Relaxed structures: amorphous Si49Al17B17Mg17 oxide

A learned potential made each cell by melting and quenching, and DFT then relaxed it at 0 K.

A cell of the glass, with its volume free (Al6B6Mg6O60Si18), relaxed in r2SCAN+rVV10:
96
Lattice="10.692 0 0 0 10.692 0 0 0 10.692" pbc="T T T"
Si 1.855 5.46 0.049
O 10.529 0.045 0.063
O 3.449 5.721 0.233
O 4.969 10.451 0.164
O 9.45 5.275 0.451
O 1.503 4.007 0.594
Si 4.699 6.575 0.792
O 1.017 6.692 0.796
O 8.205 7.89 0.787
B 7.687 9.093 0.82
O 6.666 1.647 0.883
Al 2.109 2.449 1.035
Si 5.87 0.293 1.32
O 4.091 7.902 1.472
Al 0.667 10.294 1.498
O 2.363 9.709 1.55
O 6.87 9.699 1.834
O 5.583 5.862 1.933
O 10.578 8.822 2.036
O 1.056 1.263 2.136
O 3.483 2.589 2.071
Si 9.468 5.041 2.069
Si 0.584 7.396 2.198
Si 3.096 8.586 2.511
O 10.286 3.761 2.622
O 7.961 5.032 2.566
O 5.171 0.639 2.769
O 10.172 6.345 2.865
Si 6.677 5.862 3.115
O 1.945 7.569 3.077
Si 4.108 1.766 3.281
O 7.248 7.257 3.711
O 3.992 9.1 3.748
Si 1.289 1.173 3.781
B 10.096 3.071 3.798
Mg 7.034 9.23 3.751
O 2.851 1.104 4.117
O 0.597 10.459 4.208
O 8.849 3.047 4.318
O 6.159 4.95 4.345
O 0.467 2.42 4.389
O 4.872 2.665 4.364
O 8.633 10.058 4.376
Mg 9.004 6.867 4.538
Si 10.038 9.759 5.022
Si 5.811 3.637 5.19
O 4.522 6.989 5.214
Si 4.37 8.58 5.242
O 10.208 8.16 5.382
O 5.911 9.241 5.538
B 8.402 2.699 5.574
O 7.061 2.837 5.81
O 8.782 5.563 6.029
O 3.374 9.157 6.324
O 9.193 2.253 6.544
O 5.059 4.207 6.529
Al 4.489 5.885 6.544
O 10.252 10.226 6.633
O 0.447 5.337 6.686
B 9.854 5.76 6.844
O 8.021 8.317 6.927
Si 6.784 9.352 6.96
O 7.22 0.207 7.15
O 2.95 5.854 7.233
Al 9.981 8.389 7.297
Al 10.166 1.161 7.382
Mg 7.608 6.337 7.572
O 1.167 7.801 7.577
Si 1.478 6.146 7.695
O 5.602 6.593 7.739
Al 2.56 8.883 7.793
O 9.648 6.663 7.894
O 3.479 1.891 7.987
B 7.598 0.922 8.235
O 0.823 1.778 8.168
Mg 4.914 3.029 8.201
O 5.914 9.038 8.295
O 8.954 0.721 8.705
Si 2.238 1.282 8.735
O 2.214 10.305 8.699
O 6.793 1.803 8.844
Si 5.147 7.719 8.86
O 3.594 8.131 9.016
O 9.762 8.864 9.05
O 1.311 5.652 9.226
O 7.957 5.584 9.37
Si 9.359 10.219 9.831
O 5.447 3.581 9.964
Mg 9.246 7.075 10.014
Si 6.677 2.662 10.314
B 8.418 4.732 10.276
O 5.634 7.124 10.278
O 2.373 1.378 10.386
Mg 3.223 10.072 10.431
O 8.102 3.44 10.517
O 7.917 10.052 10.514

A cell of the glass, with its volume free (Al6B6Mg7O61Si18), relaxed in r2SCAN+rVV10:
98
Lattice="10.8391 0 0 0 10.8391 0 0 0 10.8391" pbc="T T T"
O 7.828 5.67 0.019
O 6.731 9.361 0.058
Si 4.832 1.536 0.197
Mg 10.751 10.417 0.261
Si 3.259 9.897 0.568
Al 1.592 1.638 0.787
O 3.463 2.161 0.958
O 1.741 3.567 1.024
B 3.106 3.518 1.106
Mg 1.193 5.496 1.204
Al 5.78 8.486 1.209
O 2.021 10.74 1.181
O 6.028 1.558 1.31
O 3.972 4.514 1.257
O 10.114 5.16 1.313
O 5.574 6.714 1.293
Mg 7.998 10.289 1.382
O 0.011 1.389 1.523
Al 6.976 5.623 1.486
O 4.214 9.084 1.566
O 9.76 9.48 1.83
O 7.375 3.938 2.009
O 8.349 1.316 2.209
Al 4.22 5.965 2.213
Si 7.053 2.374 2.269
O 2.574 6.573 2.357
O 6.944 8.892 2.556
Si 9.915 1.467 2.79
O 8.01 6.454 2.754
B 10.152 8.677 2.79
O 0.424 7.932 2.854
Mg 9.144 4.862 3.069
O 9.818 2.981 3.433
O 5.219 5.613 3.584
Si 1.834 7.414 3.576
Si 7.648 7.832 3.553
O 6.581 2.317 3.797
O 10.237 0.401 3.934
O 9.135 8.592 3.969
O 2.71 8.715 4.028
O 1.208 3.073 4.118
B 10.791 3.62 4.248
O 1.561 6.428 4.735
O 3.348 2.385 4.785
O 10.35 4.731 4.822
O 6.767 7.421 4.829
Al 9.258 10.211 4.898
B 2.222 3.079 5.033
Si 5.84 6.042 5.014
O 7.777 0.214 5.103
Si 6.687 1.379 5.092
O 5.282 0.649 5.255
O 6.909 4.89 5.493
Si 2.591 9.285 5.55
O 2.833 0.025 5.656
Si 3.889 1.214 5.816
O 1.002 9.139 5.899
O 4.652 6.296 6.026
O 2.016 3.767 6.213
Mg 0.878 5.598 6.244
O 7.164 2.329 6.344
O 3.509 8.532 6.617
O 9.582 10.051 6.591
Si 7.072 3.945 6.818
Si 3.753 7.013 7.199
Si 0.1 9.409 7.195
O 4.095 1.828 7.26
Mg 8.297 0.66 7.356
O 2.3 6.261 7.418
O 8.496 4.263 7.534
O 1.474 1.712 7.742
O 5.784 4.093 7.725
Si 1.719 3.3 7.763
O 10.662 7.944 7.847
O 9.585 1.882 8.001
O 0.29 4.082 7.982
O 0.677 10.391 8.338
Al 4.587 3.047 8.362
Si 9.619 3.407 8.379
O 7.172 10.424 8.402
O 4.425 6.887 8.636
B 1.01 0.846 8.696
O 2.938 3.794 8.744
Mg 2.981 5.781 9.222
Si 10.03 7.689 9.328
O 8.572 8.306 9.381
O 10.078 6.13 9.647
Si 7.788 9.732 9.669
O 5.215 2.489 9.856
O 1.009 1.158 10.014
O 9.439 3.689 9.978
B 1.604 7.92 10.436
O 0.271 8.432 10.377
O 2.598 8.838 10.359
O 1.813 6.586 10.547
O 8.884 10.629 10.487
O 4.268 0.095 10.619
Si 9.325 5.14 10.707

A cell of the glass, with its volume free (Al7B7Mg6O63Si18), relaxed in r2SCAN+rVV10:
101
Lattice="10.8785 0 0 0 10.8785 0 0 0 10.8785" pbc="T T T"
O 2.986 7.444 0.001
B 2.977 3.527 0.151
O 4.367 9.76 0.229
O 10.826 2.884 0.515
O 9.61 10.446 0.493
Mg 6.607 1.974 0.673
O 0.717 8.775 0.766
Si 9.389 3.503 0.857
Si 5.746 10.227 0.922
Si 3.008 6.109 0.985
O 1.2 0.539 1.118
Al 0.345 7.115 1.342
Si 0.133 10.228 1.301
O 8.354 2.363 1.381
O 2.833 3.011 1.364
O 1.56 5.867 1.538
O 6.346 8.923 1.627
O 9.507 7.107 1.805
O 5.443 0.656 1.871
Al 1.759 1.845 2.121
O 4.108 6.43 2.146
O 9.276 4.489 2.177
O 7.133 6.407 2.202
Si 8.673 5.948 2.556
Si 6.667 7.846 2.791
O 10.662 10.133 2.918
O 3.085 1.058 3.143
O 0.441 2.544 3.142
Si 4.689 1.23 3.231
B 4.159 7.346 3.168
Mg 8.994 2.431 3.334
O 0.578 7.442 3.262
O 5.33 2.707 3.358
Mg 9.778 8.357 3.351
O 3.114 8.08 3.633
O 5.367 7.66 3.724
O 7.82 8.585 3.661
O 7.351 3.515 4.248
O 8.783 6.052 4.162
B 0.313 3.216 4.33
Si 1.653 7.855 4.342
B 5.995 3.385 4.37
O 5.092 0.316 4.486
O 9.515 1.004 4.64
O 9.952 3.648 4.697
Al 10.849 10.515 4.761
Mg 2.957 10.6 4.817
B 8.154 9.229 4.911
O 1.377 9.332 4.973
Al 8.54 4.597 5.095
O 9.507 9.226 5.083
O 1.362 3.33 5.22
O 1.495 0.937 5.296
O 5.252 3.899 5.42
O 1.82 6.704 5.489
B 1.996 2.168 5.579
O 7.209 9.764 5.658
B 9.423 1.133 5.978
Al 5.754 10.614 6.045
O 3.236 2.328 6.218
O 4.015 10.081 6.387
O 10.284 0.243 6.632
Si 4.187 3.598 6.608
O 7.872 4.786 6.631
O 8.615 1.95 6.693
O 3.929 7.474 6.826
Si 2.646 6.469 6.851
O 3.213 4.903 6.985
O 6.302 0.888 7.212
Si 4.14 8.93 7.485
O 7.008 7.084 7.668
Si 7.648 1.38 7.879
Si 7.723 5.657 7.937
O 5.701 9.228 7.896
O 4.939 3.327 8.001
O 1.844 6.641 8.232
Si 10.396 0.075 8.28
O 9.212 6.006 8.479
O 8.689 0.276 8.687
O 10.867 9.536 8.725
O 0.22 1.38 8.839
Si 6.576 8.146 8.784
O 3.255 9.019 8.865
O 7.319 2.465 9.01
Mg 2.266 4.848 8.973
O 6.722 4.967 9.017
O 0.341 4.296 9.083
Si 6.037 3.513 9.198
Mg 0.963 8.089 9.505
Si 10.12 5.379 9.643
O 7.79 8.704 9.627
Al 0.681 2.681 9.829
O 5.37 7.639 9.801
O 2.428 3.01 9.864
Si 4.034 8.459 10.206
Al 8.36 10.2 10.246
O 0.008 6.57 10.425
O 9.034 4.523 10.532
O 5.455 3.151 10.625
O 6.84 0.062 10.838
O 3.363 4.905 10.8

A cell of the glass, with its volume free (Al6B6Mg6O62Si19), relaxed in r2SCAN+rVV10:
99
Lattice="10.7047 0 0 0 10.7047 0 0 0 10.7047" pbc="T T T"
O 1.549 1.268 0.064
B 9.916 8.473 0.072
Si 2.692 0.088 0.245
O 4.939 3.297 0.32
O 6.749 7.92 0.54
O 1.489 4.715 0.745
Mg 8.333 0.459 0.828
O 4.016 0.586 1.032
O 9.771 7.777 1.259
O 1.937 9.766 1.256
O 3.514 6.86 1.533
Al 4.589 2.155 1.551
B 6.537 8.644 1.675
O 7.142 9.817 1.984
B 10.652 7.336 2.175
Si 0.988 4.805 2.253
O 10.277 10.465 2.348
O 5.736 5.694 2.438
Si 1.035 9.702 2.549
O 8.452 1.507 2.565
O 10.609 5.992 2.585
O 5.546 8.279 2.598
O 3.322 2.639 2.678
Si 4.612 6.876 2.653
O 5.881 1.746 2.771
O 0.241 3.457 2.757
O 0.836 8.118 2.808
O 7.544 3.975 3.035
Mg 5.562 10.351 3.098
Si 7.26 2.414 3.313
O 2.212 4.974 3.286
Si 9.439 0.558 3.506
Si 6.898 5.399 3.525
O 7.97 6.586 3.71
Si 2.953 3.633 3.834
O 1.604 10.425 3.868
O 3.969 10.008 4.147
O 4.211 6.691 4.24
Si 0.154 3.066 4.334
O 10.32 1.572 4.373
Mg 9.705 6.012 4.471
O 8.631 10.362 4.527
B 2.792 10.563 4.492
Mg 7.856 8.491 4.568
O 4.096 4.038 4.842
O 7.509 2.163 4.9
O 1.758 2.981 4.883
O 9.889 7.878 4.926
O 6.265 5.224 5.029
O 9.943 4.114 5.145
O 6.308 9.978 5.05
Si 4.668 5.512 5.298
O 2.955 0.58 5.654
Al 7.381 0.55 5.726
Al 4.738 10.384 5.863
Al 2.18 1.948 6.422
Mg 8.704 3.026 6.414
Si 9.863 8.291 6.47
O 5.677 1.148 6.552
O 8.179 8.398 6.644
O 0.525 1.664 6.776
O 4.153 5.76 6.773
O 8.655 0.988 6.921
O 10.439 9.756 6.85
O 6.366 7.038 7.245
O 4.33 9.463 7.231
Si 10.185 0.566 7.348
O 10.368 7.082 7.386
O 3.455 2.378 7.48
B 7.464 7.672 7.595
Si 4.97 1.956 7.836
O 2.017 8.391 7.796
Al 4.998 6.438 8.114
O 8.885 3.522 8.191
O 5.834 3.23 8.365
Si 3.383 8.945 8.401
Al 0.872 7.407 8.583
O 10.495 0.68 8.943
O 7.925 7.65 8.899
O 5.034 0.909 9.058
O 4.123 7.64 9.091
O 1.008 3.263 9.263
O 1.646 5.937 9.28
O 6.482 9.806 9.379
O 5.116 5.387 9.546
O 3.003 10.008 9.59
B 6.153 0.437 9.705
Si 8.864 3.736 9.747
Si 0.343 1.884 9.878
Si 5.838 3.941 9.861
Si 0.803 4.727 9.949
O 0.185 8.254 9.935
Si 7.455 8.703 10.002
O 9.918 4.971 10.141
O 7.399 4.091 10.342
Mg 3.502 6.298 10.438
O 6.885 1.147 10.547
O 8.863 9.412 10.541
O 9.627 2.414 10.582

A cell of the glass, with its volume free (Al7B7Mg6O63Si18), relaxed in r2SCAN+rVV10:
101
Lattice="10.9627 0 0 0 10.9627 0 0 0 10.9627" pbc="T T T"
O 0.125 2.538 0.012
O 4.622 0.042 0.078
O 2.414 1.41 0.052
O 6.22 8.835 0.196
Si 5.631 3.95 0.275
O 8.921 9.132 0.354
Si 7.614 8.2 0.626
Si 8.375 5.349 0.718
O 0.103 9.899 0.793
Si 1.374 2.235 0.979
B 9.732 9.959 1.012
O 7.019 4.497 1.068
O 6.755 0.676 1.219
Al 5.194 9.739 1.281
Si 8.243 1.224 1.392
O 4.609 3.477 1.373
O 3.147 6.041 1.392
B 3.543 7.221 1.475
O 1.874 3.58 1.628
O 3.893 8.428 1.572
O 9.254 10.942 1.872
Al 3.323 4.361 2.074
O 9.004 5.499 2.204
O 7.523 7.944 2.188
O 0.832 1.31 2.25
O 8.698 2.305 2.482
O 2.574 10.659 2.853
B 1.453 0.306 3.049
O 5.259 9.961 3.013
Mg 7.815 3.909 3.08
Mg 10.055 1.178 3.364
O 0.143 6.377 3.628
O 3.769 4.671 3.682
Si 9.579 5.923 3.752
Al 7.14 7.685 3.832
Mg 3.291 9.121 3.796
O 5.72 6.693 3.909
O 0.543 0.089 4.138
O 6.339 3.361 4.053
O 3.152 7.104 4.098
Si 4.339 5.991 4.364
O 8.625 7.033 4.439
O 9.169 4.525 4.492
Al 1.449 6.949 4.624
Si 5.663 10.242 4.554
O 1.456 8.708 4.742
O 7.092 9.325 4.687
O 8.788 0.689 4.828
O 5.96 0.813 4.932
Si 6.225 2.372 5.254
O 4.416 9.664 5.403
Si 0.655 9.939 5.389
Al 8.509 10.041 5.589
B 8.806 1.662 5.79
O 10.133 9.487 5.79
O 4.427 5.617 5.943
O 1.326 5.96 6.038
O 7.731 2.464 6.082
O 10.027 2.016 6.306
O 5.136 2.925 6.344
Mg 8.665 4.369 6.368
O 1.592 10.615 6.53
Si 5.075 4.46 6.837
O 10.78 4.355 6.962
O 6.684 4.897 7.009
B 0.54 5.558 7.012
O 6.595 7.308 7.032
O 7.766 10.558 7.019
B 7.284 6.149 7.237
Mg 3.624 9.669 7.244
Si 10.767 2.818 7.523
O 8.59 6.059 7.536
O 1.189 2.171 7.878
B 5.721 7.859 7.929
O 2.395 8.295 7.882
O 5.616 9.232 7.987
Al 1.499 0.481 8.059
O 4.257 4.54 8.223
O 0.365 6.348 8.156
Si 7.176 9.919 8.368
O 3.161 0.23 8.714
O 9.687 2.841 8.73
O 4.941 7.1 8.72
Si 1.621 7.276 8.787
Mg 9.384 7.315 8.861
O 8.078 8.704 8.88
O 0.443 10.653 9.208
O 6.827 0.168 9.325
Si 4.187 5.784 9.257
O 2.637 6.213 9.529
O 0.548 8.032 9.849
O 5.968 2.745 10.245
Si 9.676 2.905 10.34
Si 0.827 9.582 10.334
Si 3.15 0.139 10.35
O 5.066 5.307 10.521
Al 6.11 1.05 10.562
O 9.288 4.444 10.71
O 2.405 9.704 10.701
O 8.625 1.801 10.878
O 8.13 6.751 10.878

A cell of the glass, with its volume free (Al6B6Mg7O63Si19), relaxed in r2SCAN+rVV10:
101
Lattice="10.7726 0 0 0 10.7726 0 0 0 10.7726" pbc="T T T"
Al 1.719 1.932 0.011
Si 5.813 5.177 0.035
O 1.255 6.047 0.046
Mg 7.971 7.043 0.074
O 1.968 0.094 0.28
O 4.255 5.46 0.312
O 4.625 1.352 0.45
B 0.07 5.762 0.716
O 8.403 2.263 0.778
O 9.766 6.589 0.849
Mg 2.596 4.696 1.069
O 8.028 8.631 1.132
O 4.938 9.597 1.084
O 6.873 5.61 1.193
Si 9.041 9.831 1.203
O 0.098 4.464 1.254
O 2.461 2.542 1.529
O 10.496 9.179 1.603
Si 3.882 1.795 1.831
Mg 1.45 9.995 2.217
O 8.68 0.185 2.332
Si 8.517 1.792 2.334
Al 10.003 7.601 2.419
Si 4.185 9.71 2.532
O 4.79 2.823 2.648
O 3.552 0.469 2.687
Si 10.148 4.098 2.692
O 2.915 8.785 2.656
O 0.602 6.626 2.821
O 9.955 2.437 2.861
O 8.696 4.622 2.902
O 2.899 5.298 2.974
Al 7.335 5.783 2.952
O 7.258 2.173 3.254
O 8.569 7.028 3.424
O 5.41 9.681 3.595
Si 5.978 3.051 3.72
O 6.178 4.638 3.708
O 6.011 7.072 3.673
O 0.675 0.263 3.763
O 0.615 4.246 3.77
Si 1.529 5.717 3.775
Mg 4.513 5.715 4.036
Mg 0.708 2.19 4.232
O 10.175 8.72 4.181
Si 5.933 8.461 4.481
Si 10.682 10.121 4.836
Al 8.893 7.778 4.953
O 7.451 8.984 5.092
O 5.43 2.678 5.216
O 1.769 6.292 5.212
O 9.312 10.769 5.493
O 4.872 8.338 5.713
O 6.76 0.697 5.937
O 4.273 5.482 5.963
O 0.9 2.427 6.066
O 0.922 9.8 6.061
Si 7.865 10.327 6.077
O 7.765 3.137 6.218
Si 6.472 2.222 6.389
O 9.888 3.988 6.372
O 9.367 7.236 6.492
Mg 2.88 6.877 6.601
B 0.306 3.388 6.753
O 6.518 7.097 6.829
B 8.63 4.009 6.882
B 5.294 7.655 6.876
B 4.437 4.642 6.973
O 3.474 3.778 7.458
Si 0.892 9.31 7.574
O 7.829 9.864 7.591
O 1.628 7.867 7.748
O 5.598 4.671 7.798
O 4.365 7.549 7.847
O 0.831 3.9 7.947
O 8.192 4.825 7.865
O 5.954 2.342 7.954
Al 7.072 6.13 8.148
Si 9.581 7.525 8.058
O 10.19 9.057 8.202
Si 2.295 4.101 8.518
O 1.63 10.365 8.547
B 5.884 3.538 8.624
O 2.535 5.776 8.738
O 8.613 1.609 8.904
O 10.645 6.604 8.879
O 8.238 7.333 8.915
Al 7.933 10.75 9.053
Si 1.406 6.912 9.297
O 4.016 10.142 9.539
O 6.159 6.369 9.713
Mg 4.181 6.984 9.667
Si 2.458 9.86 9.84
O 2.462 3.288 9.903
O 6.056 3.757 9.967
O 6.527 10.66 9.998
O 2.304 8.203 10.077
Si 9.313 1.632 10.341
O 0.049 2.021 10.518
O 9.155 10.676 10.536
Si 5.102 10.662 10.64
